Relaxed structures: amorphous Ge8Se71S21

A learned potential made each cell by melting and quenching, and DFT then relaxed it at 0 K.

A cell of the glass, with its volume free (8 Ge, 21 S and 71 Se atoms), relaxed in r2SCAN+rVV10:
100
Lattice="14.5879 0 0 0 14.5879 0 0 0 14.5879" pbc="T T T"
Se 5.243 1.178 0.122
S 4.135 5.803 0.358
Se 6.931 10.578 0.42
Se 13.296 5.105 0.558
Se 14.378 1.598 0.669
Ge 5.836 8.548 0.964
Se 0.44 10.926 1.143
Se 8.165 0.083 1.267
Se 10.149 1.304 1.429
Se 9.179 7.711 1.54
S 0.884 7.533 1.609
Se 12.97 9.657 1.706
Ge 3.063 7.079 1.91
S 3.875 9.139 1.874
Se 4.389 12.617 1.983
Se 13.083 13.436 1.994
Se 2.723 3.304 2.147
Ge 4.117 1.39 2.241
S 14.495 5.844 2.251
Se 7.076 7.071 2.362
Se 2.656 14.135 2.592
Se 0.707 2.294 2.765
Se 11.326 0.14 3.08
Se 9.629 11.227 3.109
Se 10.136 8.937 3.294
Se 13.314 11.983 3.798
Se 3.556 6.118 4.018
Se 4.962 11.608 3.996
Se 5.728 1.436 4.062
Se 0.023 8.469 4.719
Se 9.498 2.256 4.784
Se 6.833 12.846 4.82
Se 1.976 9.775 5.028
S 8.501 11.46 5.034
S 5.14 3.236 5.187
Se 12.951 1.829 5.284
S 11.272 3.349 5.445
Ge 3.516 8.018 5.499
Se 1.301 3.889 5.647
Se 14.254 13.169 5.624
S 5.554 8.983 5.755
Se 8.857 0.559 6.247
Se 8.506 6.725 6.326
Se 11.595 9.808 6.287
Ge 3.251 2.7 6.372
Se 3.099 0.331 6.484
S 13.352 8.474 6.529
Se 12.193 13.54 6.676
Se 14.35 2.637 6.972
Ge 6.409 7.444 7.142
S 5.034 5.673 7.172
Se 8.186 4.578 7.337
Se 3.212 6.886 7.592
Se 7.261 1.525 7.749
Se 11.814 11.522 7.883
Se 3.041 3.478 8.619
Se 10.056 4.145 8.646
Ge 3.681 0.348 8.785
Se 2.17 10.444 8.895
S 8.23 11.048 8.888
S 1.075 8.565 9.019
S 5.254 13.32 8.953
S 0.552 13.643 9.011
Se 11.288 7.173 9.062
Se 13.331 6.032 9.208
Se 11.888 1.357 9.255
Se 6.185 10.285 9.304
Se 6.494 7.986 9.473
S 4.595 2.229 9.583
Se 8.226 0.63 9.678
Se 0.452 11.71 9.992
S 1.836 0.247 10.088
Se 11.405 13.86 10.22
Se 11.93 9.081 10.35
Se 2.033 7.416 10.711
S 9.139 11.349 10.686
Se 6.31 14.099 10.697
Ge 9.835 3.954 11.058
Se 11.923 2.734 11.165
S 13.739 5.445 11.281
Se 9.916 9.432 11.484
Se 3.48 12.488 11.834
Se 13.092 13.704 11.843
Se 7.771 3.019 11.885
Se 0.269 7.197 12.184
Se 10.399 5.818 12.453
S 4.09 10.531 12.609
Se 6.293 10.421 12.723
Se 8.145 6.369 12.991
S 12.956 10.685 13.051
Se 0.546 10.502 13.444
Se 3.256 1.146 13.455
Se 5.019 7.363 13.622
Se 2.417 13.577 13.669
Se 8.47 13.58 13.739
Se 11.81 14.421 13.674
Se 7.548 4.308 13.879
Se 0.092 3.57 14.036
S 10.423 12.697 14.091
Se 12.424 8.848 14.186

A cell of the glass, with its volume free (8 Ge, 21 S and 71 Se atoms), relaxed in r2SCAN+rVV10:
100
Lattice="14.4036 0 0 0 14.4036 0 0 0 14.4036" pbc="T T T"
Se 9.049 0.736 0.117
Ge 4.433 8.328 0.394
Se 12.274 3.39 0.546
S 10.138 3.909 0.521
Se 11.958 8.134 0.663
Ge 10.488 9.998 0.667
Se 7.592 7.096 0.777
Se 11.541 12.141 0.794
Se 2.151 11.208 1.022
Se 2.281 0.176 1.312
Se 2.714 5.548 1.335
Se 2.391 8.911 1.487
Se 5.393 13.81 1.736
Se 6.019 8.236 2.131
Se 7.269 12.394 2.1
S 12.963 11.595 2.432
S 9.471 9.658 2.625
S 14.033 5.751 2.688
Se 12.892 3.766 2.752
Ge 10.96 7.971 2.821
Se 11.096 0.963 2.965
Se 4.357 3.003 3.12
S 3.901 5.244 3.112
Se 9.836 5.899 3.259
Se 1.942 0.535 3.637
Se 8.891 1.167 3.763
Se 2.707 11.524 4.131
Se 8.064 13.394 4.063
S 8.147 6.83 4.35
Se 11.891 12.098 4.293
S 6.151 2.926 4.353
S 1.146 13.01 4.403
Se 12.48 8.71 4.526
Se 12.328 14.385 4.698
Se 0.177 5.886 4.777
Se 5.696 10.292 5.032
Se 12.573 6.769 5.766
Se 0.29 2.614 6.035
Se 9.818 4.005 6.008
Se 4.194 11.723 6.032
Se 8.684 10.543 6.227
Ge 8.368 5.837 6.36
Se 5.84 7.969 6.352
Se 5.607 2.684 6.497
Se 5.336 0.265 6.587
Se 14.239 10.647 6.559
Se 2.608 8.392 6.901
Se 10.933 10.299 6.939
S 1.118 1.092 7.245
Se 9.003 13.852 7.198
Se 6.24 5.492 7.258
S 0.529 8.827 7.476
Ge 7.751 8.807 7.546
Se 14.075 4.396 7.74
Se 13.783 14.096 7.839
S 9.32 7.25 7.87
Se 9.177 3.138 8.174
Se 6.885 14.04 8.22
Se 10.318 1.154 8.263
Se 0.685 12.362 8.602
Se 3.22 4.63 8.695
Se 3.41 9.545 8.867
Se 5.529 11.017 8.876
Se 10.883 11.455 9.029
S 7.067 9.668 9.563
Se 0.301 3.439 9.701
Se 4.731 3.374 9.987
Se 2.496 6.37 10.19
Se 12.61 10.387 10.179
S 4.094 7.836 10.258
Se 12.411 2.924 10.353
Se 12.567 6.795 10.368
Se 1.224 13.598 10.749
Se 3.401 1.811 11.138
S 11.563 8.607 11.078
Se 8.855 2.597 11.327
S 6.771 5.848 11.322
Se 9.908 13.508 11.332
S 7.052 1.336 11.372
Se 8.32 7.411 11.414
Se 2.786 12.076 11.462
Se 12.241 13.667 11.552
Se 1.418 10.205 12.063
Se 12.496 1.522 12.198
S 13.427 6.048 12.316
Ge 7.917 4.385 12.6
Se 0.875 6.937 12.864
S 3.121 2.72 13.198
Se 5.481 9.741 13.158
S 9.247 10.1 13.198
Se 9.809 5.596 13.43
Ge 7.57 8.607 13.362
Se 9.035 13.046 13.471
Ge 6.951 1.296 13.631
S 1.163 2.848 13.575
Se 4.104 6.166 13.87
Se 0.34 11.111 13.917
S 5.38 14.137 13.976
Se 0.538 0.768 14.282
Se 6.535 3.529 14.34

A cell of the glass, with its volume free (8 Ge, 21 S and 71 Se atoms), relaxed in r2SCAN+rVV10:
100
Lattice="14.3936 0 0 0 14.3936 0 0 0 14.3936" pbc="T T T"
Ge 0.945 12.514 0.045
Se 5.146 3.862 0.191
Se 11.815 11.339 0.33
Se 6.62 0.307 0.921
Se 11.597 9.121 1.011
Se 6.357 10.692 1.101
Se 8.264 4.958 1.163
Se 3.492 6.84 1.157
Ge 8.939 14.342 1.276
Se 13.387 2.611 1.652
Se 10.093 1.823 2.145
S 3.539 8.833 2.122
S 10.207 5.564 2.202
S 5.406 3.018 2.274
Se 13.597 8.793 2.269
Se 11.555 12.586 2.318
Se 0.903 12.239 2.389
S 9.37 12.531 2.514
Se 4.749 11.739 2.562
Se 1.702 0.082 2.877
Se 7.485 9.525 2.879
Se 0.903 5.35 3.023
Se 13.323 4.191 3.417
Se 4.456 4.446 3.638
S 9.421 6.685 3.716
Se 8.517 2.273 3.823
Se 2.184 8.998 3.852
Se 2.303 3.64 4.004
S 12.754 7.928 4.096
Ge 6.312 11.093 4.227
S 6.787 13.217 4.805
S 13.664 11.381 5.131
Se 1.553 14.385 5.188
Se 3.105 7.377 5.342
Ge 12.325 9.618 5.533
Se 9.515 5.55 5.572
S 10.266 10.556 5.589
Se 13.723 0.656 5.735
Se 9.782 1.963 5.791
Se 5.066 2.138 6.001
S 7.481 8.47 5.983
Se 10.076 14.037 5.989
Se 5.725 9.818 6.143
Se 1.15 6.352 6.174
Se 11.773 6.028 6.3
Se 6.702 3.681 6.588
Se 13.985 2.774 6.68
Se 7.966 13.283 6.676
Se 9.168 9.365 7.092
Se 5.348 5.578 7.179
S 2.03 10.958 7.331
Ge 14.201 11.011 7.273
S 13.038 9.125 7.623
S 5.058 0.685 7.659
Se 11.694 4.814 8.312
Se 1.457 6.702 8.464
S 13.342 12.651 8.543
Se 1.621 0.077 8.725
Se 6.888 6.503 8.678
Ge 0.118 1.941 8.869
S 5.471 12.197 8.991
Se 2.598 4.739 9.114
Se 3.651 1.245 9.246
Se 4.003 8.851 9.292
Se 2.348 10.426 9.513
Se 6.035 10.218 9.677
Se 10.761 6.307 9.901
S 12.782 1.073 10.048
Se 0.922 3.636 10.349
Se 13.388 11.618 10.535
Se 6.886 5.13 10.556
Se 9.748 10.257 10.629
Se 9.548 2.626 10.726
Se 11.907 2.976 10.83
Se 12.693 7.181 10.976
Ge 5.271 13.169 11.055
Se 11.224 11.961 11.331
S 6.521 0.657 11.365
Se 3.024 13.651 11.762
Se 5.275 6.07 12.01
Se 2.039 7.756 12.215
Se 5.961 8.279 12.234
Se 9.744 8.491 12.181
Se 6.481 11.808 12.564
Se 0.575 1.479 12.749
S 2.387 9.844 12.748
Se 9.007 2.818 12.955
Se 12.627 6.6 13.236
Ge 7.295 13.959 13.165
S 13.535 4.563 13.334
Se 8.686 5.221 13.324
Se 4.116 2.172 13.397
Se 0.314 10.431 13.45
S 9.516 14.009 13.494
Se 7.863 8.558 13.635
Se 13.759 14.232 13.944
Se 3.21 13.052 14.052
Se 1.913 2.621 14.293
Se 1.54 6.723 14.268
S 12.179 3.416 14.388

A cell of the glass, with its volume free (8 Ge, 21 S and 71 Se atoms), relaxed in r2SCAN+rVV10:
100
Lattice="14.4093 0 0 0 14.4093 0 0 0 14.4093" pbc="T T T"
Ge 13.545 6.873 0.133
Se 8.414 1.43 0.405
Se 9.133 8.559 0.382
Se 10.239 2.664 1.137
Se 5.342 8.415 1.087
Se 7.388 7.222 1.222
Ge 2.574 2.682 1.281
S 11.949 5.888 1.406
Se 0.346 8.43 1.476
S 0.422 2.097 1.641
S 10.769 13.276 1.619
Se 0.027 12.933 1.862
Se 9.028 12.021 1.999
S 3.496 0.831 2.143
Se 9.993 9.86 2.121
Se 6.179 3.125 2.165
Se 2.843 4.828 2.325
S 2.854 10.238 2.51
Ge 1.37 0.343 2.665
Se 9.491 4.26 2.696
S 12.34 6.543 3.275
S 3.937 11.613 3.493
Se 6.866 1.393 3.641
Ge 4.691 4.232 3.653
Se 14.011 11.628 3.782
Se 13.743 4.895 4
Se 2.571 8.51 4.07
Se 8.386 7.98 4.217
Se 12.135 0.674 4.567
S 5.325 6.223 4.555
Se 9.887 3.278 4.765
S 1.403 0.256 4.878
Se 7.486 5.919 4.98
Ge 13.868 13.555 5.165
Se 7.689 2.595 5.44
Se 4.193 2.809 5.529
S 10.66 10.347 5.509
Se 2.996 11.689 5.515
Se 3.754 9.445 5.823
S 9.2 13.48 5.842
Se 2.017 3.487 5.948
Ge 14.295 5.954 6.055
Se 13.573 8.189 6.073
Se 6.57 11.303 6.224
Ge 9.152 8.844 6.307
Se 2.242 5.852 6.384
Se 12.768 1.808 6.552
Se 10.653 12.123 6.804
S 7.443 13.225 6.876
Se 0.417 11.058 7.358
Se 10.063 6.996 7.538
Se 14.03 13.317 7.509
Se 10.807 2.36 7.73
Se 7.49 9.762 7.738
Se 13.209 4.716 7.792
Se 7.161 4.813 8.018
Ge 12.2 7.893 8.027
Se 3.271 0.969 8.345
Se 5.649 6.464 8.572
S 3.825 11.809 8.948
Se 9.966 0.69 9.144
Se 3.83 5.031 9.132
S 11.974 9.809 9.141
Se 4.695 13.766 9.333
Se 14.152 10.246 9.428
Se 13.317 6.375 9.464
Se 6.642 3.154 9.789
Se 14.403 1.358 10.069
Se 2.227 2.104 10.111
Se 9.537 11.795 10.397
Se 3.108 8.745 10.516
S 7.63 13.02 10.618
Se 0.262 13.519 10.72
S 5.017 4.197 10.803
Se 9.674 6.536 10.796
Se 2.703 11.033 10.768
S 11.27 0.685 10.899
Se 8.136 8.252 11.117
Se 4.923 7.974 11.786
Se 10.973 2.737 11.889
Se 0.009 4.179 12.022
Se 9.243 10.185 12.015
S 0.261 8.769 12.345
Se 7.697 2.526 12.724
Se 12.573 8.066 12.711
Se 7.332 13.221 12.759
S 14.367 13.201 12.877
S 3.324 13.78 12.88
Se 9.86 5.579 12.958
Se 12.442 12.12 13.066
Se 4.593 1.2 13.166
Se 12.88 2.741 13.172
Se 5.937 11.348 13.209
Se 7.7 4.733 13.431
S 3.162 2.823 13.514
Se 0.888 5.4 13.798
Se 10.884 13.696 13.845
Se 4.153 7.22 13.899
Se 0.744 9.986 14.084
Se 4.181 12.42 14.36

A cell of the glass, with its volume free (8 Ge, 21 S and 71 Se atoms), relaxed in r2SCAN+rVV10:
100
Lattice="14.5579 0 0 0 14.5579 0 0 0 14.5579" pbc="T T T"
Ge 2.566 8.029 0.178
Se 5.125 0.255 0.431
Se 13.73 11.736 0.408
S 2.483 2.865 0.729
Ge 4.734 2.562 0.85
Se 7.409 4.765 1.019
Se 11.353 7.019 1.146
Se 0.543 7.983 1.438
Se 2 0.833 1.457
Se 8.608 2.88 1.606
Se 4.347 8.194 1.718
Se 7.891 9.407 1.714
Ge 4.477 10.565 1.761
S 2.619 11.815 1.964
Se 9.692 14.483 2.455
Se 9.29 11.066 2.556
Se 7.897 13.03 2.78
Se 5.238 3.206 3.121
Se 13.679 4.589 3.074
Se 7.13 1.917 3.353
S 9.511 5.369 3.487
Se 2.195 0.943 3.814
Se 13.751 10.511 3.822
Se 5.471 11.031 3.866
Se 12.079 2.938 3.961
Ge 3.446 12.284 3.992
S 13.205 6.378 4.169
Se 9.35 7.382 4.347
S 4.043 14.424 4.325
Se 13.995 14.117 4.498
S 7.168 7.591 4.587
Se 1.285 9.714 4.562
Se 10.37 0.181 4.711
Se 11.948 13.033 4.89
Se 10.537 4.172 5.115
Se 12.22 9.284 5.114
S 2.343 4.242 5.266
S 2.057 11.499 5.579
Se 1.773 6.263 5.939
Se 14.017 6.161 6.24
Se 0.229 14.226 6.729
Ge 6.865 7.437 6.811
Se 2.708 2.835 6.947
S 4.701 6.896 7.013
Se 13.763 3.063 7.081
Se 7.976 1.504 7.156
S 4.889 2.748 7.161
S 12.37 9.79 7.234
Se 7.943 13.696 7.182
Se 10.196 7.275 7.647
Se 7.076 9.648 7.594
S 4.766 12.274 7.587
S 13.296 0.963 7.672
Se 10.593 11.032 7.727
Se 8.298 5.855 7.838
Se 9.977 2.185 8.118
Se 2.162 9.375 8.195
S 3.077 12.835 8.482
Se 5.493 4.208 8.726
S 11.483 12.849 8.653
Ge 4.115 8.115 8.834
Se 0.337 4.009 8.914
Se 6.565 12.862 8.856
Se 12.877 5.066 9.688
S 10.839 7.615 9.73
Se 6.092 9.153 9.677
Se 2.35 11.116 9.752
S 9.397 3.432 9.892
Se 2.816 6.875 10.379
Se 6.122 2.992 10.628
S 11.091 12.613 10.623
Se 0.74 0.157 10.71
Se 9.636 9.13 10.781
Se 4.235 0.344 10.999
Se 10.946 3.156 11.391
Se 12.691 11.25 11.402
Se 13.68 6.237 11.528
Se 4.086 2.643 11.732
Se 0.013 2.074 11.885
S 2.482 14.012 11.919
Se 4.168 5.858 12.082
Se 7.237 13.347 12.28
Se 0.451 9.047 12.378
Se 8.82 7.687 12.513
Se 14.133 12.523 12.784
Se 6.608 8.31 12.903
Se 2.543 9.814 13.166
Se 8.739 11.719 13.152
Se 11.753 0.183 13.332
Se 10.14 1.871 13.267
Se 13.421 4.897 13.456
Se 2.513 5.858 13.721
Se 7.225 0.55 13.802
Se 13.747 1.271 13.944
S 5.991 3.91 14.074
Se 11.218 5.261 14.176
Ge 7.173 10.258 14.173
Se 11.578 8.922 14.37
S 5.256 11.411 14.411
Ge 13.907 9.389 14.488

A cell of the glass, with its volume free (8 Ge, 21 S and 71 Se atoms), relaxed in r2SCAN+rVV10:
100
Lattice="14.4078 0 0 0 14.4078 0 0 0 14.4078" pbc="T T T"
Se 4.043 2.236 0.132
Se 13.868 10.794 0.387
Se 2.08 13.785 0.438
S 13.723 6.082 0.92
S 11.191 13.472 0.961
Ge 11.629 11.263 1.056
S 7.351 6.728 1.289
S 5.813 9.849 1.68
Se 7.202 2.029 1.776
S 12.538 7.491 1.754
Se 1.822 4.474 1.892
Se 2.923 12.151 1.93
S 8.992 7.746 2.017
S 13.961 1.429 2.144
Se 10.818 2.666 2.065
Ge 14.048 9.161 2.138
Se 3.9 3.45 2.182
Se 5.578 7.734 2.165
Se 1.869 8.32 2.206
Se 8.729 3.678 2.37
Se 6.883 12.883 2.682
Se 0.116 3.397 3.128
Se 11.27 10.369 3.244
Se 4.531 13.001 3.374
Se 7.591 0.447 3.594
Se 13.866 14.369 3.774
Se 13.462 10.264 4.145
Se 8.734 8.032 4.166
Se 11.559 13.985 4.213
Se 2.714 1.246 4.548
Se 1.993 8.538 4.526
Se 6.397 5.374 4.633
Se 9.483 6.118 5.336
Se 0.651 6.711 5.314
Se 5.457 10.171 5.406
Se 6.536 3.228 5.539
Se 10.398 2.77 5.633
S 11.595 6.527 5.917
S 1.961 12.314 5.923
Se 13.854 3.402 6.143
Se 11.012 0.561 6.242
Ge 1.639 2.501 6.271
S 3.083 4.245 6.332
Se 5.274 6.724 6.328
Ge 3.019 14.229 6.391
S 6.443 8.532 6.652
S 5.211 13.917 6.706
Se 8.465 3.153 6.894
Se 10.505 9.973 6.922
Se 1.907 5.929 7.117
Ge 5.382 11.742 7.228
S 0.884 9.512 7.409
Ge 11.137 7.817 7.713
S 7.479 11.42 7.866
S 1.913 0.994 7.951
Se 11.977 11.41 8.035
Ge 1.853 11.451 7.958
Se 13.746 4.114 8.407
S 9.357 6.816 8.713
Se 5.039 2.85 8.958
Se 3.932 11.317 9.072
Se 11.804 3.057 9.212
Se 12.45 0.848 9.417
S 12.63 7.679 9.381
Ge 0.072 8.932 9.395
Se 0.392 12.62 9.422
S 4.762 8.234 9.593
Se 5.87 6.302 9.83
S 9.476 13.395 9.785
Se 7.6 12.256 9.948
Se 11.037 11.858 10.139
Se 6.783 1.847 10.169
S 8.33 3.461 10.223
Se 3.676 4.124 10.349
Se 1.377 7.189 10.394
Se 9.055 8.136 10.433
Se 0.167 10.79 10.897
S 2.119 2.574 10.964
Se 3.283 8.313 11.193
Se 13.685 1.272 11.456
Se 13.852 4.697 12.146
Se 6.573 6.589 12.075
Se 4.529 14.404 12.059
Se 8.687 4.048 12.297
Se 10.24 7.169 12.271
Se 6.597 10.369 12.573
Se 2.697 13.027 12.721
Se 13.581 13.741 12.67
Se 10.159 2.2 12.843
Se 1.398 3.411 12.837
Se 11.674 8.875 12.861
Se 7.691 12.465 13.089
Se 14.36 6.695 13.218
Se 11.274 13.584 13.175
Se 4.987 5.534 13.406
Se 5.907 3.313 13.581
Se 6.012 13.914 13.809
Se 10.076 10.255 13.972
Se 4.892 10.352 14.135
Se 11.542 3.346 14.326
